Relaxed point defects in ZnIn4P4S (R3m)

Each is one defect in a periodic cell, named by the atoms that it adds and removes. Nearby atoms may have rearranged, and its site needn't be the most stable one. Unless it was free, the lattice is the bulk crystal's, which may come from another functional.

As in place of one S atom (AsIn28P28S6Zn7, charge +1), relaxed in r2SCAN+rVV10:
70
Lattice="-8.2254 -7.1234 0 2.0564 -10.6851 0 0 -2.3745 16.6753" pbc="T T T"
Zn -3.944 -14.272 0.066
Zn -6.106 -10.506 0.069
P 0.75 -6.688 1.479
P -1.936 -10.689 2.246
P -6.145 -17.746 2.29
P -4.059 -7.029 2.275
P -1.945 -3.54 2.285
P -3.859 -14.212 2.375
P -5.994 -10.474 2.374
In -5.999 -15.344 3.004
In 0.192 -4.638 3.002
In 0.095 -11.876 3.207
In -4.02 -11.833 3.185
In -2.353 -8.498 3.278
In -6.132 -8.152 3.252
In -3.919 -4.714 3.283
P -6.188 -15.388 5.589
P 0.027 -4.783 5.592
P -4.088 -11.854 5.736
P -0.003 -11.896 5.744
P -2.031 -8.309 5.743
P -6.168 -8.259 5.775
P -4.082 -4.75 5.8
In 0.02 -2.421 6.54
In -4.149 -16.561 6.581
In -6.154 -13.056 6.565
In -4.123 -9.493 6.61
In 0.059 -9.515 6.55
In -2 -5.923 6.597
In -2.064 -13.063 6.652
P -4.174 -16.61 9.134
P -6.205 -13.083 9.13
P -4.148 -9.512 9.147
P -0.026 -9.52 9.11
P -2.054 -5.98 9.142
P -0.034 -2.405 9.11
P -2.129 -13.109 9.209
In -4.159 -7.126 9.949
In -6.202 -17.839 9.993
In -6.207 -10.714 9.994
In -2.081 -10.711 9.973
In -0.001 -7.171 10.034
In -2.079 -3.603 9.972
In -4.2 -14.287 10.117
P -2.141 -10.731 12.531
P -4.222 -7.139 12.512
P -2.124 -3.638 12.527
P -6.252 -17.841 12.568
P -6.238 -10.718 12.556
P -0.063 -7.182 12.599
P -4.304 -14.344 12.705
In -0.075 -11.951 13.3
In -2.169 -8.341 13.311
In -2.143 -15.463 13.37
In -4.182 -11.929 13.389
In -6.246 -8.348 13.394
In -0.054 -4.799 13.399
In -6.376 -15.574 13.709
S -0.118 -12.01 15.828
S -2.238 -8.313 15.841
S -2.003 -15.461 15.89
S -4.092 -11.821 15.912
S -6.199 -8.318 15.924
S 0.012 -4.709 15.919
As -6.046 -15.343 16.362
Zn -0.628 -9.853 16.532
Zn -2.118 -13.131 16.605
Zn -4.204 -9.493 16.622
Zn -8.204 -9.522 16.658
Zn -2.029 -5.859 16.659

As in place of one S atom (AsIn64P64S15Zn16, charge -1), relaxed in r2SCAN+rVV10:
160
Lattice="-16.4508 0 0 -8.2254 -14.2469 0 -8.2254 4.7489 16.6753" pbc="T T T"
P -22.626 -10.691 2.298
P -18.542 -10.704 2.313
P -14.368 -10.705 2.313
P -10.282 -10.692 2.299
P -20.562 -7.126 2.297
P -16.452 -7.091 2.312
P -12.345 -7.128 2.298
P -8.228 -7.126 2.296
P -18.505 -3.558 2.298
P -14.4 -3.559 2.298
P -10.286 -3.563 2.296
P -6.171 -3.561 2.296
P -16.454 -0.001 2.292
P -12.349 -0.002 2.298
P -8.231 0.003 2.298
P -4.11 0 2.299
In -16.457 -11.858 3.137
In -22.619 -8.314 3.144
In -18.496 -8.321 3.134
In -14.413 -8.322 3.137
In -10.289 -8.315 3.145
In -20.562 -4.751 3.144
In -12.346 -4.754 3.146
In -8.229 -4.75 3.147
In -10.288 -1.185 3.146
In -6.174 -1.182 3.145
In -24.68 -11.876 3.155
In -20.578 -11.88 3.179
In -12.334 -11.878 3.179
In -16.454 -4.741 3.177
In -18.51 -1.187 3.154
In -14.402 -1.188 3.154
P -24.679 -11.881 5.716
P -20.572 -11.877 5.739
P -16.454 -11.873 5.709
P -12.334 -11.878 5.74
P -22.618 -8.314 5.707
P -18.51 -8.312 5.707
P -14.396 -8.313 5.71
P -10.285 -8.314 5.708
P -20.562 -4.751 5.707
P -12.344 -4.752 5.708
P -16.453 -4.743 5.739
P -8.227 -4.75 5.709
P -18.504 -1.185 5.716
P -14.403 -1.186 5.716
P -10.285 -1.186 5.708
P -6.171 -1.185 5.708
In -24.678 -9.503 6.559
In -20.563 -9.496 6.576
In -16.455 -9.499 6.569
In -12.344 -9.496 6.576
In -22.62 -5.938 6.564
In -18.512 -5.942 6.575
In -14.397 -5.943 6.576
In -10.287 -5.938 6.565
In -20.564 -2.373 6.56
In -16.455 -2.372 6.588
In -12.346 -2.374 6.56
In -8.229 -2.372 6.566
In -18.507 1.184 6.589
In -14.402 1.184 6.589
In -10.281 1.187 6.577
In -6.178 1.188 6.576
P -24.677 -9.51 9.114
P -20.566 -9.496 9.14
P -16.453 -9.499 9.135
P -12.339 -9.496 9.14
P -22.621 -5.938 9.122
P -18.511 -5.938 9.139
P -14.394 -5.938 9.14
P -10.284 -5.937 9.122
P -20.556 -2.37 9.116
P -16.453 -2.373 9.146
P -12.35 -2.37 9.115
P -8.226 -2.373 9.123
P -18.505 1.186 9.147
P -14.398 1.184 9.147
P -10.281 1.185 9.14
P -6.172 1.186 9.14
In -26.733 -10.683 9.997
In -22.624 -10.685 9.998
In -18.51 -10.686 9.997
In -14.397 -10.685 9.996
In -24.679 -7.136 9.976
In -20.571 -7.121 10.003
In -16.454 -7.124 9.996
In -12.335 -7.121 10.004
In -22.612 -3.557 9.977
In -18.513 -3.562 9.997
In -14.395 -3.562 9.997
In -10.295 -3.555 9.976
In -20.566 -0.003 9.997
In -16.453 -0.001 10.009
In -12.34 -0.004 9.998
In -8.227 -0.005 10.004
P -24.68 -7.125 12.514
P -26.734 -3.562 12.514
P -22.621 -3.563 12.515
P -28.786 -7.12 12.564
P -20.571 -7.121 12.564
P -16.453 -7.124 12.559
P -18.513 -3.564 12.556
P -14.393 -3.565 12.557
P -24.676 -0.007 12.563
P -20.569 -0.002 12.557
P -16.452 -0.001 12.566
P -12.334 -0.004 12.557
P -22.622 3.562 12.558
P -18.51 3.565 12.557
P -14.396 3.565 12.557
P -10.283 3.561 12.559
In -26.719 -8.3 13.409
In -22.642 -8.3 13.408
In -18.516 -8.308 13.402
In -14.393 -8.307 13.402
In -24.68 -4.75 13.424
In -20.585 -4.739 13.41
In -16.454 -4.745 13.4
In -12.321 -4.738 13.409
In -22.622 -1.21 13.409
In -18.513 -1.189 13.399
In -14.394 -1.189 13.399
In -10.282 -1.21 13.411
In -20.564 2.372 13.4
In -16.454 2.378 13.399
In -12.344 2.372 13.4
In -8.227 2.368 13.401
S -30.854 -8.311 15.911
S -26.755 -8.343 15.912
S -22.612 -8.343 15.912
S -18.512 -8.311 15.911
S -28.831 -4.743 15.911
S -20.53 -4.743 15.911
S -16.456 -4.748 15.909
S -26.761 -1.16 15.912
S -22.604 -1.159 15.912
S -18.51 -1.185 15.908
S -14.405 -1.184 15.907
S -24.683 2.376 15.91
S -20.568 2.373 15.91
S -16.456 2.372 15.909
S -12.344 2.375 15.909
As -24.68 -4.754 15.955
Zn -24.684 -9.496 16.662
Zn -16.457 -9.499 16.658
Zn -26.712 -5.922 16.661
Zn -22.653 -5.929 16.661
Zn -18.511 -5.931 16.663
Zn -14.402 -5.931 16.661
Zn -24.671 -2.414 16.66
Zn -20.571 -2.376 16.662
Zn -16.457 -2.374 16.662
Zn -12.343 -2.374 16.661
Zn -22.62 1.187 16.662
Zn -18.512 1.186 16.662
Zn -14.4 1.187 16.662
Zn -10.293 1.184 16.661
Zn -20.567 4.743 16.662
Zn -12.348 4.744 16.663

Si in place of one P atom (In28P27S7SiZn7, charge +1), loosely relaxed in r2SCAN+rVV10:
70
Lattice="-8.2254 -7.1234 0 2.0564 -10.6851 0 0 -2.3745 16.6753" pbc="T T T"
Zn -2.162 -10.771 0.041
Zn -6.309 -10.533 0.047
Zn -0.019 -7.046 0.034
Zn -2.107 -3.486 0.02
Zn -3.555 -7.435 0.152
P -6.152 -17.782 2.199
P -4.148 -14.282 2.204
P -6.174 -10.66 2.331
P -2.075 -10.712 2.342
P -4.079 -7.131 2.343
P -0.011 -7.126 2.339
P -2.05 -3.541 2.317
In -4.126 -11.922 3.135
In -6.175 -8.297 3.143
In -4.116 -4.724 3.111
In -6.171 -15.455 3.159
In 0.04 -11.843 3.151
In -2.021 -8.357 3.247
In 0.007 -4.743 3.166
P -6.142 -15.477 5.719
P -4.096 -11.911 5.691
P 0.043 -11.884 5.724
P -6.139 -8.311 5.711
P -4.1 -4.772 5.686
P 0.034 -4.747 5.721
P -1.986 -8.359 5.804
In -6.141 -13.103 6.535
In -2.019 -13.086 6.537
In -4.087 -9.539 6.545
In -2.019 -5.947 6.526
In -4.079 -16.643 6.599
In 0.047 -2.378 6.592
In 0.091 -9.556 6.688
P -6.097 -13.15 9.084
P -1.994 -13.096 9.099
P -4.05 -9.54 9.114
P -1.943 -5.951 9.079
P -4.012 -16.656 9.181
P 0.077 -2.43 9.182
P 0.151 -9.588 9.304
In -6.081 -10.806 9.924
In -3.961 -7.149 9.914
In -4.029 -14.27 9.991
In -1.995 -10.738 9.976
In 0.079 -7.159 9.995
In -2.008 -3.603 9.991
In -5.956 -17.926 10.163
P -0.064 -14.26 12.546
P -4.094 -14.229 12.549
P -6.166 -10.838 12.491
P -2.068 -10.689 12.536
P -3.959 -7.103 12.48
P 0.012 -7.064 12.547
In -5.974 -8.43 12.875
Si -6.132 -17.82 13.278
In -2.091 -15.461 13.407
In -6.166 -15.303 13.445
In -4.067 -11.884 13.408
In -1.961 -8.348 13.387
In -0.067 -4.711 13.406
In -0.098 -11.934 13.456
S -5.017 -18.471 15.178
S -2.138 -15.456 15.906
S -4.14 -11.899 15.917
S -2.021 -8.273 15.901
S -0.103 -4.644 15.9
S -6.311 -15.195 15.964
S -0.281 -11.837 15.971
Zn -4.346 -16.428 16.58
Zn 1.745 -12.939 16.579

Si in place of one P atom (In64P63S16SiZn16, charge -1), relaxed in r2SCAN+rVV10:
160
Lattice="-16.4508 0 0 -8.2254 -14.2469 0 -8.2254 4.7489 16.6753" pbc="T T T"
Zn -16.451 -14.242 0.002
Zn -12.345 -7.128 0.002
Zn -4.114 -7.124 0.001
P -22.621 -10.682 2.299
P -18.503 -10.68 2.299
P -14.401 -10.683 2.299
P -10.285 -10.685 2.299
P -20.557 -7.127 2.311
P -16.451 -7.13 2.301
P -12.348 -7.131 2.312
P -8.228 -7.126 2.306
P -18.508 -3.564 2.299
P -14.393 -3.563 2.3
P -10.285 -3.561 2.308
P -6.168 -3.56 2.308
P -16.451 0 2.298
P -12.337 0.002 2.299
P -8.227 0.011 2.312
P -4.115 -0.001 2.301
In -20.561 -11.868 3.148
In -12.345 -11.871 3.149
In -16.451 -4.755 3.148
In -24.678 -11.871 3.153
In -16.454 -11.867 3.171
In -22.621 -8.308 3.158
In -18.507 -8.311 3.169
In -14.4 -8.314 3.171
In -10.285 -8.311 3.159
In -12.339 -4.753 3.159
In -20.566 -4.75 3.159
In -8.228 -4.749 3.156
In -18.509 -1.189 3.153
In -14.394 -1.188 3.153
In -10.282 -1.186 3.159
In -6.174 -1.186 3.159
P -24.674 -11.873 5.711
P -20.556 -11.869 5.704
P -16.45 -11.871 5.729
P -12.344 -11.871 5.705
P -22.619 -8.312 5.721
P -18.504 -8.312 5.728
P -14.394 -8.314 5.73
P -10.279 -8.314 5.721
P -16.449 -4.759 5.704
P -12.337 -4.751 5.721
P -8.225 -4.75 5.718
P -20.562 -4.748 5.721
P -18.507 -1.189 5.71
P -14.392 -1.19 5.71
P -10.283 -1.189 5.721
P -6.168 -1.189 5.721
In -24.675 -9.503 6.584
In -20.564 -9.501 6.581
In -16.451 -9.499 6.591
In -12.336 -9.502 6.582
In -22.62 -5.936 6.579
In -18.506 -5.935 6.58
In -14.396 -5.937 6.582
In -10.281 -5.939 6.579
In -20.561 -2.373 6.583
In -16.451 -2.385 6.566
In -12.341 -2.376 6.584
In -8.226 -2.376 6.579
In -18.514 1.191 6.566
In -14.385 1.189 6.567
In -10.285 1.186 6.581
In -6.167 1.187 6.581
P -24.67 -9.505 9.143
P -20.564 -9.504 9.14
P -16.447 -9.5 9.149
P -12.329 -9.503 9.141
P -22.617 -5.936 9.14
P -18.505 -5.932 9.14
P -14.394 -5.934 9.141
P -10.278 -5.94 9.141
P -20.558 -2.372 9.143
P -16.45 -2.375 9.108
P -12.341 -2.376 9.144
P -8.225 -2.377 9.141
P -18.502 1.186 9.108
P -14.391 1.182 9.109
P -10.283 1.183 9.14
P -6.161 1.184 9.14
In -26.726 -10.703 10.01
In -22.618 -10.706 10.009
In -18.507 -10.689 10.001
In -14.388 -10.687 10.001
In -24.673 -7.131 9.999
In -20.559 -7.128 9.995
In -16.451 -7.122 10.001
In -12.34 -7.127 9.997
In -22.615 -3.559 9.998
In -18.494 -3.553 10.009
In -14.409 -3.555 10.01
In -10.286 -3.563 9.999
In -20.545 0.007 10.008
In -16.448 -0.003 10.025
In -12.349 0.002 10.01
In -8.223 0.002 9.996
P -26.724 -10.665 12.57
P -28.791 -7.125 12.559
P -24.675 -7.124 12.562
P -20.561 -7.128 12.557
P -16.451 -7.118 12.564
P -26.732 -3.564 12.562
P -22.622 -3.563 12.561
P -18.532 -3.572 12.569
P -14.377 -3.569 12.571
P -24.675 0.001 12.559
P -20.582 -0.013 12.569
Si -16.455 -0.002 12.556
P -12.321 -0.017 12.569
P -22.613 3.558 12.564
P -14.393 3.581 12.569
P -10.285 3.557 12.564
In -26.739 -8.306 13.402
In -22.614 -8.31 13.401
In -18.506 -8.314 13.399
In -14.398 -8.312 13.398
In -24.678 -4.75 13.398
In -20.569 -4.76 13.402
In -12.342 -4.756 13.401
In -16.456 -4.73 13.391
In -22.626 -1.184 13.402
In -18.489 -1.176 13.41
In -14.42 -1.173 13.411
In -10.275 -1.186 13.403
In -16.447 2.346 13.412
In -20.544 2.367 13.391
In -12.352 2.36 13.392
In -8.223 2.376 13.398
S -30.848 -8.306 15.91
S -26.734 -8.302 15.916
S -22.623 -8.306 15.915
S -18.514 -8.31 15.911
S -20.574 -4.752 15.915
S -28.789 -4.749 15.915
S -24.68 -4.748 15.909
S -16.457 -4.744 15.909
S -26.731 -1.19 15.916
S -22.627 -1.189 15.916
S -18.538 -1.199 15.943
S -14.375 -1.2 15.943
S -24.68 2.373 15.911
S -20.563 2.376 15.909
S -16.454 2.403 15.944
S -12.345 2.372 15.909
Zn -28.79 -9.499 16.665
Zn -16.454 -9.497 16.664
Zn -26.735 -5.933 16.666
Zn -22.625 -5.938 16.666
Zn -18.51 -5.932 16.665
Zn -14.402 -5.929 16.665
Zn -24.678 -2.375 16.667
Zn -16.457 -2.361 16.667
Zn -22.618 1.189 16.666
Zn -18.502 1.183 16.67
Zn -14.409 1.182 16.669
Zn -10.291 1.187 16.665
Zn -12.345 4.743 16.667

Pd in place of one In atom (In27P28PdS7Zn7, charge -1), loosely relaxed in r2SCAN+rVV10:
70
Lattice="-8.2254 -7.1234 0 2.0564 -10.6851 0 0 -2.3745 16.6753" pbc="T T T"
Zn -4.109 -14.253 0.006
Zn 0.001 -7.129 0.007
P -6.181 -17.807 2.292
P -4.118 -14.252 2.321
P -6.169 -10.681 2.289
P -2.068 -10.681 2.291
P -4.108 -7.121 2.281
P -0.002 -7.122 2.32
P -2.068 -3.568 2.299
In -0.01 -11.878 3.15
In -6.163 -8.306 3.127
In -6.169 -15.447 3.189
In -4.114 -11.874 3.165
In -2.055 -8.313 3.167
In -4.115 -4.763 3.176
In 0.006 -4.742 3.156
P -4.125 -11.881 5.727
P -0.025 -11.884 5.704
P -6.168 -8.318 5.671
P -2.057 -8.309 5.726
P -4.136 -4.776 5.745
P 0.005 -4.745 5.718
P -6.186 -15.469 5.751
In -4.126 -16.675 6.644
In -6.171 -13.09 6.595
In -2.063 -13.083 6.591
In -4.118 -9.497 6.575
In -2.043 -5.933 6.591
In 0.007 -2.363 6.563
In -0.025 -9.533 6.65
P -4.107 -9.465 9.13
P 0.056 -2.089 9.094
P -4.223 -16.849 9.199
P -6.198 -13.072 9.158
P -2.114 -13.134 9.153
P 0.066 -9.675 9.183
P -1.965 -5.86 9.153
Pd -6.178 -17.783 10.006
In -4.184 -14.395 10.009
In -2.085 -10.707 9.974
In -6.212 -10.616 9.951
In 0.003 -7.257 9.993
In -4.06 -7.061 9.973
In -1.968 -3.418 9.974
P -6.147 -17.759 12.404
P 0.03 -14.193 12.55
P -2.055 -10.693 12.549
P -6.171 -10.641 12.534
P -4.134 -14.262 12.574
P -4.095 -7.103 12.552
P 0.017 -7.136 12.564
In -6.169 -15.496 13.44
In -2.027 -15.409 13.371
In -4.122 -11.869 13.364
In 0.078 -11.794 13.377
In -2.049 -8.317 13.381
In -6.209 -8.241 13.369
In 0.019 -4.746 13.366
S -2.056 -15.427 15.9
S -4.122 -11.866 15.889
S -0.004 -11.861 15.909
S -6.165 -8.303 15.907
S -2.053 -8.308 15.904
S -0.003 -4.743 15.895
S -6.172 -15.433 15.956
Zn -4.112 -9.491 16.644
Zn -6.167 -20.168 16.655
Zn -6.168 -13.056 16.654
Zn -2.057 -13.051 16.651
Zn -2.057 -5.936 16.659

Pd in place of one In atom (In27P28PdS7Zn7, charge +1, atomic moments summing to 1.3 μB), relaxed in r2SCAN+rVV10:
70
Lattice="-8.2254 -7.1234 0 2.0564 -10.6851 0 0 -2.3745 16.6753" pbc="T T T"
Zn 0.05 -7.166 0.004
P -6.138 -17.618 2.32
P -4.258 -14.358 2.333
P -6.209 -10.67 2.291
P -2.086 -10.747 2.293
P 0.128 -7.252 2.348
P -4.073 -7.104 2.287
P -2.032 -3.53 2.297
Pd -6.159 -15.443 3.162
In -4.181 -11.906 3.184
In 0.032 -11.812 3.179
In -2.057 -8.354 3.173
In -6.158 -8.259 3.165
In -0.005 -4.795 3.175
In -4.126 -4.718 3.166
P -6.163 -15.426 5.533
P -4.123 -11.878 5.724
P 0.016 -11.858 5.721
P -6.173 -8.301 5.713
P -2.064 -8.313 5.717
P -0.013 -4.757 5.72
P -4.112 -4.728 5.715
In -4.124 -16.599 6.545
In -6.18 -13.081 6.56
In -2.047 -13.046 6.584
In -4.12 -9.498 6.582
In 0.019 -9.473 6.551
In -2.068 -5.939 6.585
In 0.01 -2.379 6.583
P -4.126 -16.606 9.112
P -6.176 -13.073 9.121
P -2.059 -13.044 9.139
P -4.118 -9.488 9.132
P 0.01 -9.474 9.113
P -2.066 -5.928 9.139
P -0.007 -2.372 9.139
In -6.167 -17.804 9.99
In -4.109 -14.242 9.997
In -6.168 -10.693 9.976
In -2.046 -10.668 9.981
In -4.119 -7.116 9.987
In -0.005 -7.116 10.009
In -2.061 -3.56 10.004
P -6.167 -10.69 12.544
P -2.05 -10.674 12.55
P -6.169 -17.807 12.555
P -0.008 -14.251 12.571
P -4.11 -14.246 12.561
P -4.109 -7.123 12.557
P 0.001 -7.112 12.573
In -6.162 -15.437 13.397
In -2.059 -15.447 13.414
In -4.1 -11.871 13.388
In 0.004 -11.877 13.39
In -6.16 -8.319 13.381
In -2.042 -8.313 13.411
In 0.008 -4.737 13.409
S -2.086 -15.473 15.938
S -6.173 -15.435 15.915
S -4.107 -11.875 15.907
S -0.015 -11.887 15.91
S -6.156 -8.329 15.9
S -2.02 -8.314 15.936
S 0.002 -4.717 15.932
Zn -6.16 -20.156 16.65
Zn -6.154 -13.063 16.65
Zn -4.081 -9.506 16.648
Zn -4.136 -16.671 16.662
Zn -2.065 -13.089 16.651
Zn -2.04 -5.944 16.656

Pd in place of one In atom (In27P28PdS7Zn7, charge -3), loosely relaxed in r2SCAN+rVV10:
70
Lattice="-8.2254 -7.1234 0 2.0564 -10.6851 0 0 -2.3745 16.6753" pbc="T T T"
P -6.17 -17.807 2.263
P -4.1 -14.259 2.289
P -6.165 -10.665 2.288
P -2.059 -10.694 2.263
P -4.11 -7.124 2.257
P -0.017 -7.135 2.269
P -2.053 -3.562 2.26
In -6.169 -15.433 3.129
In -4.113 -11.883 3.136
In 0.007 -11.877 3.131
In -6.162 -8.297 3.148
In -2.059 -8.326 3.137
In -4.094 -4.758 3.141
In 0.013 -4.76 3.12
P -6.174 -15.434 5.698
P -4.118 -11.872 5.706
P -0.002 -11.869 5.7
P -6.17 -8.294 5.715
P -2.06 -8.318 5.705
P -4.114 -4.75 5.71
P -0.003 -4.749 5.693
In -4.115 -16.609 6.622
In -6.169 -13.066 6.602
In -2.053 -13.061 6.598
In -4.113 -9.502 6.599
In 0.008 -9.5 6.611
In -2.049 -5.944 6.592
In 0.005 -2.379 6.588
P -6.174 -13.09 9.142
P -2.074 -13.064 9.143
P -4.116 -9.507 9.145
P -2.058 -5.957 9.135
P 0.002 -2.378 9.134
P -4.141 -16.606 9.16
P 0.016 -9.492 9.15
In -6.171 -10.722 10.026
In -2.03 -10.687 10.032
In -4.135 -7.119 10.021
In -2.057 -3.575 10.004
In -6.168 -17.832 10.13
In -0.002 -7.128 10.134
In -4.114 -14.244 10.155
P -2.085 -3.611 12.55
P -6.183 -17.645 12.635
P -6.156 -10.734 12.572
P -2.023 -10.67 12.581
P 0.213 -7.253 12.643
P -4.155 -7.144 12.566
P -4.378 -14.365 12.663
In -2.184 -15.394 13.296
In -4.05 -11.988 13.308
In 0.097 -11.891 13.307
In -6.273 -8.332 13.313
In -1.978 -8.226 13.307
In -0.011 -4.876 13.301
Pd -6.199 -15.524 13.523
S -2.069 -15.432 15.871
S -4.106 -11.874 15.881
S 0.008 -11.882 15.876
S -6.177 -8.311 15.882
S -2.056 -8.3 15.874
S 0.002 -4.756 15.872
S -6.167 -15.426 15.967
Zn -4.181 -16.579 16.626
Zn -6.155 -13.137 16.627
Zn -2.052 -13.064 16.601
Zn -4.109 -9.5 16.592
Zn 0.077 -9.461 16.601
Zn -2.059 -5.931 16.597
Zn 0.005 -2.391 16.601

Pd in place of one In atom (In27P28PdS7Zn7, charge -2, atomic moments summing to 0.7 μB), loosely relaxed in r2SCAN+rVV10:
70
Lattice="-8.2254 -7.1234 0 2.0564 -10.6851 0 0 -2.3745 16.6753" pbc="T T T"
P -6.17 -17.799 2.267
P -4.097 -14.247 2.291
P -6.163 -10.664 2.298
P -2.055 -10.681 2.274
P -4.113 -7.117 2.264
P -0.012 -7.121 2.296
P -2.047 -3.556 2.272
In -6.163 -15.426 3.134
In -4.107 -11.874 3.143
In 0.009 -11.87 3.135
In -6.164 -8.295 3.142
In -2.06 -8.314 3.141
In -4.092 -4.749 3.137
In 0.015 -4.747 3.143
P -6.178 -15.431 5.7
P -4.116 -11.87 5.713
P -0.004 -11.87 5.704
P -6.171 -8.3 5.707
P -2.065 -8.309 5.708
P -4.108 -4.746 5.703
P -0.002 -4.743 5.71
In -4.11 -16.612 6.577
In -6.167 -13.065 6.596
In -2.054 -13.064 6.591
In -4.114 -9.499 6.592
In -0.001 -9.499 6.589
In -2.049 -5.938 6.591
In 0.006 -2.37 6.585
P -4.123 -16.614 9.116
P -6.179 -13.084 9.145
P -2.074 -13.069 9.145
P -4.118 -9.501 9.144
P -0.003 -9.496 9.136
P -2.054 -5.94 9.141
P 0.007 -2.365 9.139
In -6.168 -10.715 10.019
In -2.046 -10.693 10.019
In -4.123 -7.115 10.008
In -2.049 -3.561 10.007
In -6.16 -17.803 10.06
In -4.118 -14.267 10.088
In -0.007 -7.136 10.1
P -6.116 -17.566 12.581
P -4.287 -14.414 12.612
P 0.038 -14.196 12.56
P -6.179 -10.708 12.574
P -2.076 -10.711 12.576
P 0.146 -7.258 12.62
P -4.118 -7.098 12.559
In -2.081 -15.36 13.332
In 0.106 -11.772 13.341
In -6.223 -8.283 13.334
In -2.019 -8.274 13.334
In -0.014 -4.867 13.342
In -4.127 -12.006 13.354
Pd -6.175 -15.452 13.493
S -2.049 -15.41 15.882
S -4.114 -11.875 15.894
S 0.016 -11.841 15.884
S -6.177 -8.29 15.883
S -2.056 -8.296 15.884
S 0.002 -4.749 15.888
S -6.166 -15.411 15.958
Zn -4.183 -16.562 16.637
Zn -6.16 -13.117 16.647
Zn -2.035 -13.049 16.621
Zn -8.221 -9.487 16.612
Zn -4.114 -9.481 16.61
Zn 0.058 -9.427 16.643
Zn -2.054 -5.923 16.619

Pd in place of one In atom (In27P28PdS7Zn7, atomic moments summing to 0.6 μB), loosely relaxed in r2SCAN+rVV10:
70
Lattice="-8.2254 -7.1234 0 2.0564 -10.6851 0 0 -2.3745 16.6753" pbc="T T T"
Zn -0.01 -7.122 0.008
P -6.171 -17.81 2.293
P -4.113 -14.256 2.3
P -6.165 -10.688 2.288
P -2.065 -10.683 2.303
P -4.097 -7.125 2.286
P -0.004 -7.121 2.319
P -2.059 -3.558 2.298
In -6.154 -8.313 3.116
In 0.007 -4.742 3.149
In -6.167 -15.444 3.156
In -4.11 -11.885 3.155
In 0 -11.872 3.153
In -2.041 -8.321 3.181
In -4.107 -4.759 3.152
P -6.163 -15.461 5.72
P -4.105 -11.893 5.719
P 0.007 -11.892 5.718
P -6.136 -8.33 5.666
P -4.1 -4.769 5.721
P 0.018 -4.756 5.712
P -2.012 -8.33 5.757
In -4.096 -16.663 6.567
In -6.156 -13.09 6.573
In -2.043 -13.084 6.586
In -4.089 -9.515 6.567
In -2.029 -5.942 6.583
In 0.041 -2.375 6.552
In 0.05 -9.548 6.661
P -4.259 -16.795 9.117
P -6.199 -13.073 9.137
P -4.053 -9.484 9.126
P -2.009 -5.874 9.147
P 0.092 -2.16 9.098
P -2.092 -13.131 9.151
P 0.153 -9.645 9.236
In -4.183 -14.365 10.009
In -2.035 -10.725 10.022
In -6.15 -10.649 9.967
In -0.01 -7.199 10.02
In -4.117 -7.08 9.963
In -1.966 -3.441 9.995
Pd -6.134 -17.844 10.053
P -6.242 -17.753 12.426
P -6.194 -10.646 12.535
P -4.142 -7.082 12.534
P -4.163 -14.254 12.569
P 0.002 -14.189 12.558
P -2.087 -10.677 12.578
P -0.031 -7.107 12.576
In -6.241 -8.245 13.339
In -6.216 -15.456 13.435
In -2.057 -15.397 13.382
In -4.151 -11.866 13.385
In 0.004 -11.813 13.428
In -2.098 -8.294 13.394
In -0.01 -4.723 13.39
S -6.183 -15.435 15.939
S -2.063 -15.42 15.9
S -4.13 -11.866 15.899
S -0.011 -11.858 15.936
S -6.184 -8.295 15.876
S -2.069 -8.299 15.907
S -0.005 -4.738 15.904
Zn -4.116 -9.489 16.643
Zn -6.168 -20.169 16.656
Zn -4.115 -16.629 16.662
Zn -6.176 -13.056 16.656
Zn -2.068 -13.054 16.664
Zn -2.063 -5.928 16.659

Fe in place of one In atom (FeIn27P28S7Zn7, charge -1, atomic moments summing to 3.6 μB), relaxed in r2SCAN+rVV10:
70
Lattice="-8.2254 -7.1234 0 2.0564 -10.6851 0 0 -2.3745 16.6753" pbc="T T T"
P -6.176 -17.811 2.277
P -4.12 -14.24 2.265
P -6.175 -10.687 2.268
P -2.061 -10.678 2.277
P -4.119 -7.121 2.274
P -0.001 -7.115 2.271
P -2.063 -3.559 2.277
In -6.168 -15.436 3.134
In -4.114 -11.873 3.14
In -0.003 -11.875 3.147
In -6.168 -8.317 3.135
In -2.052 -8.305 3.135
In -4.114 -4.749 3.137
In 0.001 -4.748 3.144
P -6.175 -15.436 5.704
P -4.119 -11.874 5.711
P -0.013 -11.87 5.719
P -6.173 -8.307 5.705
P -2.057 -8.304 5.707
P -4.114 -4.756 5.711
P -0.001 -4.743 5.715
In -4.112 -16.623 6.592
In -6.169 -13.067 6.593
In -2.062 -13.072 6.597
In -4.108 -9.498 6.581
In 0.001 -9.498 6.595
In -2.045 -5.939 6.601
In 0.002 -2.368 6.589
P -4.123 -16.614 9.15
P -4.115 -9.493 9.144
P -0.003 -2.361 9.148
P -6.176 -13.066 9.153
P -2.071 -13.074 9.158
P 0.003 -9.498 9.155
P -2.042 -5.942 9.166
In -6.17 -10.69 10.016
In -2.05 -10.695 10.018
In -4.114 -7.117 10.024
In -2.048 -3.563 10.024
In -6.163 -17.805 10.07
In -4.125 -14.255 10.08
In 0.019 -7.141 10.087
P -6.164 -17.632 12.61
P -4.282 -14.341 12.622
P 0.01 -14.233 12.584
P -6.177 -10.676 12.575
P -2.071 -10.696 12.575
P 0.164 -7.233 12.632
P -4.099 -7.105 12.581
In -2.111 -15.379 13.359
In -4.127 -11.941 13.365
In 0.061 -11.827 13.367
In -6.206 -8.27 13.353
In -1.997 -8.288 13.36
In 0.006 -4.833 13.354
Fe -6.157 -15.461 13.494
S -6.181 -15.422 15.827
S -2.065 -15.421 15.889
S -4.12 -11.87 15.89
S 0.003 -11.863 15.89
S -6.179 -8.304 15.881
S -2.063 -8.307 15.888
S -0.011 -4.75 15.884
Zn -4.151 -16.597 16.615
Zn -6.174 -13.096 16.62
Zn -2.058 -13.059 16.632
Zn -4.117 -9.493 16.627
Zn 0.033 -9.467 16.623
Zn -2.058 -5.934 16.631
Zn 0 -2.373 16.63
